Relaxed structures from a DFT study of these cases:
- bis(ethylcyclopentadienyl)ruthenium adsorbed on a full inhibitor layer of 1-hexyne (bound by BuCCH → C6H9* + ½ H2; 6.1 per nm²) on bare Cu(111)
- the reaction Ru(EtCp)2 → C14H17Ru* + H* (by C-H scission; Ru(EtCp)2 = bis(ethylcyclopentadienyl)ruthenium) at a full inhibitor layer of 1-hexyne (bound by BuCCH → C6H9* + ½ H2; 6.1 per nm²) on bare Cu(111)
- the reaction Ru(EtCp)2 → Ru(EtCp)* + EtCp* (Ru(EtCp)2 = bis(ethylcyclopentadienyl)ruthenium) at a full inhibitor layer of 1-hexyne (bound by BuCCH → C6H9* + ½ H2; 6.1 per nm²) on bare Cu(111)
- bis(ethylcyclopentadienyl)ruthenium adsorbed on a full inhibitor layer of 1-hexyne (bound by BuCCH → C6H9* + ½ H2; 6.1 per nm²), less one molecule per cell, on bare Cu(111)
- the reaction Ru(EtCp)2 → C14H17Ru* + H* (by C-H scission; Ru(EtCp)2 = bis(ethylcyclopentadienyl)ruthenium) at a full inhibitor layer of 1-hexyne (bound by BuCCH → C6H9* + ½ H2; 6.1 per nm²), less one molecule per cell, on bare Cu(111)

They can include metastable forms and reference structures, such as a clean host or a free molecule. Learned potentials proposed many of the starting structures, and made any amorphous part.

A slab (C62Cu108H90Ru), relaxed in r2SCAN+rVV10 with the first 54 atoms held:
261
Lattice="13.0813 0 0 -6.5407 11.3288 0 0 0 32.5" pbc="T T F"
Cu 2.907 0 6
Cu 7.267 0 6
Cu 11.628 0 6
Cu 0.727 1.259 6
Cu 5.087 1.259 6
Cu 9.448 1.259 6
Cu -1.454 2.518 6
Cu 2.907 2.518 6
Cu 7.267 2.518 6
Cu 0.727 3.776 6
Cu 5.087 3.776 6
Cu 9.448 3.776 6
Cu -1.454 5.035 6
Cu 2.907 5.035 6
Cu 7.267 5.035 6
Cu -3.634 6.294 6
Cu 0.727 6.294 6
Cu 5.087 6.294 6
Cu -1.454 7.553 6
Cu 2.907 7.553 6
Cu 7.267 7.553 6
Cu -3.634 8.811 6
Cu 0.727 8.811 6
Cu 5.087 8.811 6
Cu -5.814 10.07 6
Cu -1.453 10.07 6
Cu 2.907 10.07 6
Cu 1.454 0 8.056
Cu 5.814 0 8.056
Cu 10.174 0 8.056
Cu -0.727 1.259 8.056
Cu 3.634 1.259 8.056
Cu 7.994 1.259 8.056
Cu 1.454 2.518 8.056
Cu 5.814 2.518 8.056
Cu 10.174 2.518 8.056
Cu -0.727 3.776 8.056
Cu 3.634 3.776 8.056
Cu 7.994 3.776 8.056
Cu -2.907 5.035 8.056
Cu 1.454 5.035 8.056
Cu 5.814 5.035 8.056
Cu -0.727 6.294 8.056
Cu 3.634 6.294 8.056
Cu 7.994 6.294 8.056
Cu -2.907 7.553 8.056
Cu 1.454 7.553 8.056
Cu 5.814 7.553 8.056
Cu -5.087 8.811 8.056
Cu -0.727 8.811 8.056
Cu 3.634 8.811 8.056
Cu -2.907 10.07 8.056
Cu 1.454 10.07 8.056
Cu 5.814 10.07 8.056
Cu 2.179 1.248 10.069
Cu 6.539 1.251 10.073
Cu 10.895 1.25 10.053
Cu 0.004 2.505 10.109
Cu 4.353 2.496 10.124
Cu 8.7 2.523 10.1
Cu 2.17 3.768 10.127
Cu 6.526 3.766 10.129
Cu 10.88 3.782 10.11
Cu -0.004 5.025 10.076
Cu 4.355 5.027 10.069
Cu 8.716 5.033 10.077
Cu -2.187 6.283 10.13
Cu 2.175 6.279 10.137
Cu 6.533 6.279 10.125
Cu -0.003 7.542 10.14
Cu 4.35 7.542 10.135
Cu 8.71 7.544 10.13
Cu -2.179 8.801 10.075
Cu 2.175 8.799 10.07
Cu 6.537 8.805 10.074
Cu 4.353 10.04 10.111
Cu -4.366 10.052 10.133
Cu -0.002 10.052 10.143
Cu -6.528 11.318 10.103
Cu -2.186 11.315 10.129
Cu 2.16 11.309 10.111
Cu 11.616 0.033 12.072
Cu 9.473 1.271 12.076
Cu 2.901 2.514 12.146
Cu 11.6 2.487 12.097
Cu 2.934 10.12 12.15
Cu 2.892 0.017 12.158
Cu 7.271 0.017 12.18
Cu 5.105 1.246 12.171
Cu 0.695 1.258 12.19
Cu 7.288 2.531 12.159
Cu 0.698 3.755 12.16
Cu 5.065 3.769 12.155
Cu 9.443 3.753 12.187
Cu -1.47 5.001 12.162
Cu 2.918 5.02 12.178
Cu 7.269 5.026 12.161
Cu -3.632 6.306 12.16
Cu 0.735 6.292 12.169
Cu 5.085 6.303 12.154
Cu -1.46 7.556 12.169
Cu 2.891 7.569 12.175
Cu 7.243 7.563 12.163
Cu -3.626 8.807 12.168
Cu 0.764 8.807 12.195
Cu 5.094 8.815 12.181
Cu -5.814 10.096 12.163
Cu -1.432 10.081 12.167
C 2.053 1.291 13.586
C 6.476 1.264 13.598
C -0.181 5.038 13.578
C 4.32 4.985 13.587
C 8.595 5.047 13.583
C -2.304 8.831 13.592
C 2.159 8.833 13.615
C 6.472 8.802 13.596
C 0.656 5.354 14.445
C 9.248 5.544 14.52
C -1.616 9.316 14.51
H 4.731 11.181 14.55
C 2.634 1.564 14.648
C 6.982 1.856 14.569
C 4.84 5.54 14.571
C 7.035 9.349 14.561
C 2.689 9.361 14.609
H 9.726 0.648 14.741
C 10.482 0.066 15.282
H -0.516 1.953 15.282
H 11.02 2.782 15.359
H -2.05 5.852 15.536
H 1.975 6.609 15.457
H 0.18 9.606 15.523
H -4.363 10.116 15.508
C 1.471 5.646 15.606
H 6.481 6.304 15.596
C 7.53 2.501 15.743
H 8.627 2.504 15.676
H 7.243 3.561 15.726
H 2.268 4.895 15.687
C -3.124 6.039 15.679
C 5.397 6.185 15.74
H -3.231 7.132 15.717
C -0.89 9.825 15.655
C -5.433 9.967 15.717
C 3.317 10.058 15.717
H -0.961 10.921 15.655
H 3.993 2.668 15.776
H 4.999 7.21 15.791
H -5.851 10.977 15.831
C 3.302 1.822 15.903
C 11.716 2.167 15.939
H 3.931 0.955 16.156
H 4.098 9.426 16.166
C 11.052 0.884 16.427
H 2.575 10.236 16.511
H -1.003 2.767 16.779
H -0.15 6.444 16.758
H 1.778 3.009 16.875
H 0.067 4.717 16.943
C 0.609 5.665 16.876
H 8.004 8.217 16.925
H 11.78 0.276 16.98
H 9.656 4.333 16.967
H 5.586 4.464 17.033
C 9.469 5.412 16.99
H -1.157 8.186 17.028
C 7.47 9.171 17.014
H -2.483 9.324 17.023
C -1.39 9.254 16.987
H 7.392 0.797 17.057
H 10.255 1.124 17.143
H 1.608 1.287 17.13
H 5.983 1.838 17.08
C 7.078 1.847 17.054
C 2.345 2.094 17.073
H 4.032 5.266 17.135
C 5.108 5.45 17.056
H 8.381 5.534 17.054
H 6.412 8.916 17.141
H 2.833 7.368 17.423
H 1.349 8.074 18.057
H 0.298 10.004 18.092
H -4.104 10.29 18.078
H 7.41 3.627 18.209
H -1.883 5.832 18.199
C 1.392 5.91 18.158
C -2.962 6.025 18.222
H 6.661 6.407 18.197
H -3.073 7.114 18.18
C 2.075 7.269 18.205
C -5.127 9.927 18.245
C -0.794 9.963 18.194
H -1.127 11.006 18.201
H 8.696 2.453 18.349
C 7.605 2.553 18.295
H 3.8 3.038 18.344
H 2.139 5.117 18.285
C 5.581 6.234 18.272
H 5.12 7.228 18.257
C 3.089 2.204 18.396
H -5.741 10.826 18.381
H 3.695 1.299 18.539
H 3.881 9.216 18.777
H 9.277 0.006 18.889
H 5.16 10.422 18.915
H 0.707 5.82 19.009
H 12.15 1.438 19.148
H 2.566 7.431 19.166
H -4.537 8.196 19.409
C 4.31 9.975 19.432
H 5.886 2.124 19.542
H 1.528 3.265 19.469
C 9.531 5.492 19.522
H -0.796 8.261 19.539
C -5.177 9.076 19.505
C -1.162 9.292 19.51
C 6.974 2.023 19.576
C 2.161 2.381 19.588
H 9.666 4.412 19.602
C 5.258 5.544 19.59
H 8.458 5.697 19.581
H -2.247 9.256 19.641
H 7.201 0.964 19.721
H 1.496 1.522 19.708
H 5.737 4.564 19.65
H 4.181 5.392 19.699
H 6.887 8.722 19.693
C 3.274 11.029 19.797
C 11.515 1.684 19.987
H 4.69 9.488 20.331
C 10.383 0.927 20.436
H -3.076 5.95 20.394
H 5.6 6.133 20.444
H -4.849 9.634 20.384
H -0.74 9.823 20.365
H 2.723 2.498 20.517
H 7.339 2.565 20.45
H 2.521 10.596 20.463
H -0.698 3.622 20.704
C -1.443 2.846 20.809
C 9.819 1.635 21.544
H 1.573 0.215 21.742
C 10.588 2.815 21.774
H 6.257 9.603 22.028
Ru 11.865 1.077 22.06
H 8.947 1.325 22.099
C 0.754 0.214 22.445
H 10.397 3.559 22.532
C 6.311 10.519 22.595
H 1.88 2.683 22.718
C 0.498 1.241 23.408
H -0.184 3.955 23.386
C 1.347 2.45 23.644
C 5.433 10.909 23.649
H 4.59 10.345 24.017
C 0.577 3.677 24.117
C 12.424 0.839 24.152
H 1.248 4.525 24.259
H 2.116 2.197 24.384
H 11.969 1.389 24.961
H 0.075 3.49 25.067

A slab (C62Cu108H90Ru), relaxed in r2SCAN+rVV10 with the first 54 atoms held:
261
Lattice="13.0813 0 0 -6.5407 11.3288 0 0 0 32.5" pbc="T T F"
Cu 2.907 0 6
Cu 7.267 0 6
Cu 11.628 0 6
Cu 0.727 1.259 6
Cu 5.087 1.259 6
Cu 9.448 1.259 6
Cu -1.454 2.518 6
Cu 2.907 2.518 6
Cu 7.267 2.518 6
Cu 0.727 3.776 6
Cu 5.087 3.776 6
Cu 9.448 3.776 6
Cu -1.454 5.035 6
Cu 2.907 5.035 6
Cu 7.267 5.035 6
Cu -3.634 6.294 6
Cu 0.727 6.294 6
Cu 5.087 6.294 6
Cu -1.454 7.553 6
Cu 2.907 7.553 6
Cu 7.267 7.553 6
Cu -3.634 8.811 6
Cu 0.727 8.811 6
Cu 5.087 8.811 6
Cu -5.814 10.07 6
Cu -1.453 10.07 6
Cu 2.907 10.07 6
Cu 1.454 0 8.056
Cu 5.814 0 8.056
Cu 10.174 0 8.056
Cu -0.727 1.259 8.056
Cu 3.634 1.259 8.056
Cu 7.994 1.259 8.056
Cu 1.454 2.518 8.056
Cu 5.814 2.518 8.056
Cu 10.174 2.518 8.056
Cu -0.727 3.776 8.056
Cu 3.634 3.776 8.056
Cu 7.994 3.776 8.056
Cu -2.907 5.035 8.056
Cu 1.454 5.035 8.056
Cu 5.814 5.035 8.056
Cu -0.727 6.294 8.056
Cu 3.634 6.294 8.056
Cu 7.994 6.294 8.056
Cu -2.907 7.553 8.056
Cu 1.454 7.553 8.056
Cu 5.814 7.553 8.056
Cu -5.087 8.811 8.056
Cu -0.727 8.811 8.056
Cu 3.634 8.811 8.056
Cu -2.907 10.07 8.056
Cu 1.454 10.07 8.056
Cu 5.814 10.07 8.056
Cu 2.185 1.257 10.047
Cu -0.01 5.037 10.044
Cu 6.544 1.246 10.085
Cu 10.886 1.254 10.1
Cu -0.016 2.517 10.11
Cu 4.374 2.511 10.131
Cu 8.723 2.497 10.098
Cu 2.21 3.761 10.077
Cu 6.554 3.784 10.138
Cu 10.885 3.754 10.076
Cu 4.349 5.029 10.093
Cu 8.721 5.018 10.118
Cu -2.223 6.308 10.109
Cu 2.194 6.281 10.125
Cu 6.548 6.286 10.146
Cu -0.012 7.53 10.129
Cu 4.355 7.532 10.137
Cu 8.708 7.548 10.143
Cu -2.18 8.829 10.122
Cu 2.159 8.801 10.08
Cu 6.525 8.793 10.074
Cu 4.327 10.045 10.1
Cu -4.367 10.058 10.119
Cu -0.012 10.05 10.123
Cu -2.182 11.308 10.124
Cu 6.526 11.306 10.081
Cu 2.171 11.317 10.173
Cu 0.76 3.786 12.036
Cu -1.471 5.026 12.018
Cu 0.71 1.211 12.065
Cu 2.911 2.492 12.137
Cu 7.309 2.493 12.112
Cu 9.466 3.714 12.136
Cu 0.698 8.76 12.144
Cu 5.035 8.809 12.143
Cu 7.253 10.072 12.144
Cu -3.656 11.327 12.131
Cu 5.041 11.324 12.079
Cu 5.093 1.304 12.15
Cu 11.591 2.495 12.169
Cu 5.115 3.764 12.172
Cu 7.28 5.045 12.248
Cu 0.703 6.26 12.156
Cu 5.08 6.275 12.17
Cu 9.399 6.277 12.243
Cu -1.462 7.495 12.166
Cu 2.901 7.551 12.172
Cu 7.215 7.618 12.21
Cu -3.654 8.822 12.167
Cu 2.892 10.05 12.222
Cu 0.744 11.312 12.192
Cu 9.444 1.223 12.29
Cu 2.958 5.012 12.256
Cu -1.44 10.067 12.296
C 2.159 1.145 13.528
C 1.381 4.884 13.538
C 5.918 0.124 13.592
H -0.12 2.724 13.589
C -2.208 8.471 13.608
C 2.165 8.708 13.597
C 6.453 9.028 13.604
C 4.717 4.922 13.674
C 8.404 5.51 13.911
C 8.977 4.32 14.021
C -0.914 2.72 14.344
Ru 9.984 2.788 14.52
C -2.911 9.06 14.452
C 5.52 0.803 14.556
C 1.425 8.811 14.593
C 5.689 9.195 14.573
C 1.971 1.61 14.66
H -1.214 4.912 14.713
C 1.263 5.216 14.725
H 6.992 6.899 14.744
H 12.112 0.551 14.888
H 7.543 2.124 14.94
C 4.632 5.232 14.87
C 7.928 6.415 15.026
C 11.868 1.572 15.145
C -1.34 3.895 15.054
H 8.653 7.228 15.145
H 2.298 11.157 15.23
H -4.612 9.627 15.531
H 4.022 1.71 15.634
C -3.519 9.694 15.605
H 4.127 10.165 15.558
H -3.283 10.764 15.573
C 5.092 1.521 15.737
C 8.245 1.921 15.742
H -0.265 8.355 15.726
C 4.823 9.334 15.726
H 0.198 10.037 15.695
H 5.572 2.507 15.75
H 4.185 8.443 15.774
C 0.607 9.02 15.768
C 1.726 2.206 15.95
H 0.818 2.805 15.882
H 0.103 6.405 15.918
C 8.693 0.569 16.005
C 1.053 5.869 15.994
H 1.803 6.659 16.034
H 2.527 2.922 16.164
H 6.92 4.953 16.164
C 4.489 5.737 16.221
H -2.843 6.016 16.229
C 11.248 2.047 16.307
C -1.89 3.476 16.299
C 7.75 5.642 16.32
H 3.522 6.242 16.304
H 5.236 6.524 16.363
H 8.618 5.006 16.455
H 0.905 0.411 16.811
H -3.206 7.971 16.811
C -3.021 9.037 16.901
C 5.392 0.762 17.035
H -1.284 6.205 16.977
H 6.543 9.031 16.998
H -1.936 9.142 16.964
H 2.221 9.545 17.036
H -1.684 11.14 17.011
H 6.456 0.53 17.055
C 1.604 1.201 17.096
H 10.846 1.435 17.096
C 8.119 2.532 17.053
C -2.28 5.81 17.137
C 1.369 8.884 17.091
C 5.569 9.523 17.063
H 2.571 0.72 17.232
H 3.902 3.908 17.207
H 0.334 4.254 17.214
H 1.786 7.887 17.204
H 5.768 10.588 17.221
H 7.726 3.509 17.251
H 5.595 4.26 17.344
C 1.074 5.048 17.291
C 8.933 0.45 17.356
H 2.04 4.554 17.383
C 4.609 4.724 17.369
C -2.263 4.332 17.458
C 7.543 6.489 17.57
H 6.559 6.96 17.553
H 8.25 7.32 17.559
H 9.853 3.999 17.84
H 2.872 10.961 17.863
C 8.575 1.668 18.017
H -2.717 6.373 17.96
H 4.513 7.924 18.011
H -4.754 9.566 18.063
C 4.799 8.951 18.247
C -3.665 9.569 18.172
H 0.035 10.173 18.152
C 5.033 1.533 18.295
H 3.991 1.868 18.252
H 0.139 2.233 18.268
H 5.648 2.432 18.326
H -1.552 4.146 18.274
C 0.512 9.207 18.305
H -3.388 10.614 18.305
C 1.162 1.861 18.393
H -0.298 8.474 18.37
H 3.857 9.486 18.374
H -0.126 6.405 18.47
H 1.781 2.743 18.574
C 0.812 5.856 18.559
C 4.368 5.361 18.735
H 3.398 5.865 18.727
H 1.584 6.617 18.673
H 7.073 4.831 18.904
C 7.702 5.721 18.879
H 5.107 6.145 18.904
H 8.732 5.389 19.024
H 0.699 0.017 19.437
H -3.618 7.767 19.397
C -3.271 8.801 19.427
C 8.762 1.934 19.48
H 10.921 2.255 19.461
H 6.555 8.528 19.457
C 5.262 0.746 19.579
C 1.233 0.953 19.611
H -2.185 8.782 19.554
C 5.566 8.983 19.56
C 1.275 9.241 19.624
H -1.894 11.175 19.625
H 6.303 0.432 19.656
H 8.509 2.977 19.696
H 7.43 6.336 19.741
H 1.967 10.085 19.657
H 10.448 0.591 19.791
H 3.709 3.567 19.783
H -0.005 4.249 19.785
C 0.768 5.019 19.831
H 1.859 8.332 19.788
H 2.267 0.7 19.857
C 4.419 4.387 19.906
H 5.708 10.007 19.911
C 10.182 1.635 19.974
H 5.409 3.94 20.015
H 1.718 4.517 20.017
H 8.07 1.329 20.077
H 5.028 8.443 20.342
H -3.701 9.266 20.318
H 0.791 1.434 20.486
H 5.031 1.353 20.457
H 0.59 9.349 20.468
H 0.555 5.651 20.696
H 4.182 4.898 20.841
H 10.275 1.817 21.047

A slab (C62Cu108H90Ru), relaxed in r2SCAN+rVV10 with the first 54 atoms held:
261
Lattice="13.0813 0 0 -6.5407 11.3288 0 0 0 32.5" pbc="T T F"
Cu 2.907 0 6
Cu 7.267 0 6
Cu 11.628 0 6
Cu 0.727 1.259 6
Cu 5.087 1.259 6
Cu 9.448 1.259 6
Cu -1.454 2.518 6
Cu 2.907 2.518 6
Cu 7.267 2.518 6
Cu 0.727 3.776 6
Cu 5.087 3.776 6
Cu 9.448 3.776 6
Cu -1.454 5.035 6
Cu 2.907 5.035 6
Cu 7.267 5.035 6
Cu -3.634 6.294 6
Cu 0.727 6.294 6
Cu 5.087 6.294 6
Cu -1.454 7.553 6
Cu 2.907 7.553 6
Cu 7.267 7.553 6
Cu -3.634 8.811 6
Cu 0.727 8.811 6
Cu 5.087 8.811 6
Cu -5.814 10.07 6
Cu -1.453 10.07 6
Cu 2.907 10.07 6
Cu 1.454 0 8.056
Cu 5.814 0 8.056
Cu 10.174 0 8.056
Cu -0.727 1.259 8.056
Cu 3.634 1.259 8.056
Cu 7.994 1.259 8.056
Cu 1.454 2.518 8.056
Cu 5.814 2.518 8.056
Cu 10.174 2.518 8.056
Cu -0.727 3.776 8.056
Cu 3.634 3.776 8.056
Cu 7.994 3.776 8.056
Cu -2.907 5.035 8.056
Cu 1.454 5.035 8.056
Cu 5.814 5.035 8.056
Cu -0.727 6.294 8.056
Cu 3.634 6.294 8.056
Cu 7.994 6.294 8.056
Cu -2.907 7.553 8.056
Cu 1.454 7.553 8.056
Cu 5.814 7.553 8.056
Cu -5.087 8.811 8.056
Cu -0.727 8.811 8.056
Cu 3.634 8.811 8.056
Cu -2.907 10.07 8.056
Cu 1.454 10.07 8.056
Cu 5.814 10.07 8.056
Cu 8.704 0 10.129
Cu 2.171 1.246 10.07
Cu 10.898 1.241 10.07
Cu 6.541 1.266 10.073
Cu -0.007 2.5 10.136
Cu 4.356 2.507 10.113
Cu 2.167 3.758 10.112
Cu 10.885 3.758 10.148
Cu -0.013 5.02 10.079
Cu 4.353 5.031 10.073
Cu 8.731 5 10.126
Cu -2.184 6.27 10.149
Cu 2.17 6.273 10.106
Cu 6.524 6.278 10.085
Cu -4.351 7.535 10.092
Cu -0.009 7.539 10.117
Cu 4.36 7.55 10.128
Cu -2.179 8.803 10.069
Cu 2.175 8.81 10.071
Cu 6.539 8.789 10.075
Cu -4.37 10.049 10.135
Cu -0.009 10.068 10.119
Cu 4.338 10.071 10.104
Cu -2.194 11.319 10.118
Cu 6.528 11.318 10.104
Cu 8.722 2.529 10.156
Cu 6.541 3.775 10.152
Cu 5.093 1.247 12.136
Cu 9.484 1.243 12.138
Cu 2.922 2.516 12.136
Cu 2.9 4.998 12.142
Cu 0.728 6.299 12.142
Cu 5.088 6.338 12.148
Cu 2.892 7.529 12.122
Cu 7.26 7.568 12.102
Cu -3.633 8.802 12.144
Cu 0.71 8.803 12.136
Cu 5.085 8.808 12.145
Cu 7.276 10.035 12.147
Cu -1.449 10.088 12.147
Cu 7.257 0.032 12.176
Cu 0.744 1.229 12.162
Cu 11.635 2.452 12.162
Cu 7.306 2.564 12.192
Cu 0.705 3.739 12.167
Cu 5.078 3.774 12.155
Cu -1.438 4.998 12.185
Cu 7.278 5.024 12.178
Cu -3.611 6.257 12.171
Cu -1.471 7.539 12.169
Cu 2.885 10.098 12.16
Cu -3.654 11.318 12.174
Cu 5.091 11.322 12.214
Cu 9.518 3.719 12.424
H 10.896 1.217 13.114
C 4.419 4.954 13.54
C 7.874 6.296 13.529
C 2.259 8.629 13.537
C 2.221 1.197 13.582
C 6.562 1.191 13.58
C 0.248 4.912 13.605
C -2.078 8.715 13.573
C 5.855 9.824 13.596
C 4.514 5.916 14.336
C 2.134 9.651 14.253
C 6.574 2.095 14.443
C 9.919 3.818 14.429
C 2.44 2.029 14.484
H -2.254 4.428 14.508
C 0.117 5.794 14.474
C -2.227 9.576 14.461
C 8.243 6.745 14.623
H 9.089 4.47 14.711
C 6.034 10.305 14.723
H 10.672 1.868 15.095
H 9.027 0.172 15.178
H -0.122 7.736 15.204
H 4.517 0.089 15.429
H 5.807 3.757 15.436
H 5.476 7.427 15.403
H 3.732 7.527 15.39
C 2.011 10.541 15.396
C 10.033 2.676 15.459
H 3.722 3.287 15.519
H 2.059 3.823 15.46
C 4.565 6.816 15.47
C 2.688 2.929 15.59
C 6.554 2.971 15.597
C -0.136 6.703 15.573
C -2.446 10.423 15.619
H 0.949 10.765 15.559
H 9.052 2.236 15.653
H 7.511 3.501 15.668
H -3.528 10.582 15.741
H 0.457 0.467 15.757
H -4.164 8.326 15.78
H -1.16 6.52 15.93
C 8.778 7.241 15.866
H -3.296 6.819 15.996
C 6.23 11.033 15.955
H 11.846 0.25 16.193
H 1.828 6.86 16.449
H 3.701 9.793 16.504
C 2.62 9.898 16.644
H -0.481 2.186 16.703
C 10.664 3.248 16.702
H 2.227 8.882 16.726
H 3.651 5.362 16.755
C 4.506 6.04 16.792
C 0.826 6.547 16.757
H -0.758 9.823 16.812
H 6.804 1.244 16.871
H 5.206 1.955 16.929
C 6.272 2.2 16.897
H 5.397 5.411 16.868
C -1.85 9.817 16.897
H 2.976 1.343 17.02
H 1.377 2.041 17.035
C 2.434 2.29 16.957
H 0.894 5.489 17.007
H 6.98 7.452 17.023
H -2.141 8.765 16.961
H -5.542 9.644 16.96
C -1.08 2.982 17.106
H 7.689 5.864 17.128
C 7.934 6.931 17.103
C 6.628 10.206 17.183
C 10.241 4.399 17.434
H 9.272 4.859 17.353
H 5.843 9.469 17.378
H 0.608 8.399 17.843
H 9.356 0.315 17.894
C 2.321 10.665 17.922
C -0.647 3.989 18.015
H 2.332 4.154 18.013
C 4.393 6.925 18.023
H -0.753 7.339 17.967
C 0.339 7.348 17.967
H 3.469 7.504 17.959
H 5.201 7.663 18.024
H 1.242 10.866 17.974
H 4.574 0.257 18.115
C 2.821 3.18 18.126
H 3.894 3.391 18.087
H 6.296 3.981 18.111
C 6.683 2.957 18.153
H 7.777 3.04 18.178
C -1.74 4.889 18.207
H -3.373 10.548 18.221
C -2.277 10.538 18.167
H 1.178 0.371 18.263
H -3.429 6.909 18.386
C 8.648 7.344 18.38
H -4.284 8.429 18.365
C -6.257 11.091 18.407
H 12.532 0.471 18.466
H 0.324 4.053 18.473
H -1.736 5.757 18.844
Ru 10.83 2.994 19.014
H 3.813 9.668 19.143
H 2.227 8.922 19.197
C 2.74 9.881 19.158
C 4.426 6.144 19.33
C 0.834 6.85 19.317
C 6.183 2.281 19.424
H 3.595 5.44 19.395
H 5.349 5.567 19.422
H 1.922 6.824 19.37
C -1.708 9.908 19.431
H -0.615 9.912 19.415
H 6.481 1.229 19.454
H 5.094 2.302 19.482
H 1.369 2.428 19.549
C 2.45 2.575 19.473
H 0.478 5.84 19.526
H -2.03 8.867 19.534
H 2.92 1.598 19.612
C 7.9 6.935 19.638
H 6.885 7.335 19.636
H 7.831 5.844 19.704
H -5.235 9.713 19.749
C 6.951 10.336 19.722
H 8.555 1.296 19.838
H 6.092 9.679 19.891
H 11.014 0.193 19.972
H 0.48 7.494 20.126
H 2.514 10.411 20.083
C 9.446 1.771 20.208
H 4.365 6.811 20.194
C 10.746 1.188 20.276
H 6.571 2.762 20.323
H 2.762 3.216 20.302
H -2.03 10.447 20.324
H 8.396 7.294 20.541
H -6.073 11.027 20.566
C 9.529 3.091 20.748
H -2.661 6.058 20.732
H 8.712 3.79 20.845
C 11.627 2.142 20.856
H -0.401 2.003 21.05
C 10.885 3.328 21.157
H -0.634 4.724 21.49
C -2.497 5.775 21.772
C -1.641 4.522 21.87
H 9.604 5.621 22.227
H -2.021 6.613 22.283
H -1.514 4.257 22.927
